Relaxed surfaces of HfGeTe4 (Cmc21)

Miller indices refer to the conventional cell with roughly a = 4.0 Å, b = 16.0 Å, c = 11.0 Å. A slab's termination, or an adsorbate's site, needn't be the most stable one. Unless it was free, the lattice is the bulk crystal's, which may come from another functional.

A (010) slab (4 Ge, 4 Hf and 16 Te atoms), relaxed in r2SCAN+rVV10:
24
Lattice="3.9628 0 0 0 10.9277 0 0 0 30.3404" pbc="T T F"
Te 0 0.341 7.374
Te 0 8.848 8.649
Te 1.981 2.997 8.964
Hf 1.981 10.904 9.515
Ge 0 3.399 10.721
Te 1.981 6.289 10.672
Ge 1.981 8.859 11.447
Te 0 0.829 11.514
Hf 0 5.451 12.674
Te 0 8.455 13.198
Te 1.981 3.389 13.496
Te 1.981 5.778 14.841
Te 1.981 0.315 15.499
Te 1.981 8.853 16.844
Te 0 2.991 17.142
Hf 0 10.915 17.666
Te 0 6.293 18.826
Ge 1.981 3.395 18.894
Ge 0 8.863 19.619
Te 1.981 0.825 19.668
Hf 1.981 5.44 20.826
Te 1.981 8.46 21.376
Te 0 3.384 21.691
Te 0 5.805 22.966

A (010) slab (6 Ge, 6 Hf and 24 Te atoms), relaxed in r2SCAN+rVV10 with the first 14 atoms held:
36
Lattice="3.9628 0 0 0 10.9277 0 0 0 38.2323" pbc="T T F"
Te 1.981 5.797 14.948
Te 1.981 0.333 15.392
Te 1.981 8.841 16.77
Te 0 2.975 17.008
Hf 0 0.001 17.547
Te 0 6.273 18.665
Ge 1.981 3.417 18.772
Ge 0 8.881 19.46
Te 1.981 0.809 19.567
Hf 1.981 5.465 20.686
Te 1.981 8.439 21.224
Te 0 3.377 21.462
Te 0 5.797 22.84
Te 0 0.333 23.284
Te 0 0.38 7.421
Te 0 8.884 8.69
Te 1.981 3.032 9.02
Hf 1.981 0.01 9.561
Te 1.981 6.312 10.736
Ge 0 3.437 10.779
Ge 1.981 8.888 11.487
Te 0 0.861 11.56
Hf 0 5.492 12.746
Te 0 8.483 13.235
Te 1.981 3.433 13.543
Te 0 8.897 24.69
Te 1.981 3.019 24.998
Hf 1.981 0.028 25.486
Ge 0 3.424 26.745
Te 1.981 6.325 26.672
Te 0 0.848 27.496
Ge 1.981 8.901 27.453
Hf 0 5.474 28.671
Te 0 8.496 29.212
Te 1.981 3.42 29.542
Te 1.981 5.844 30.812
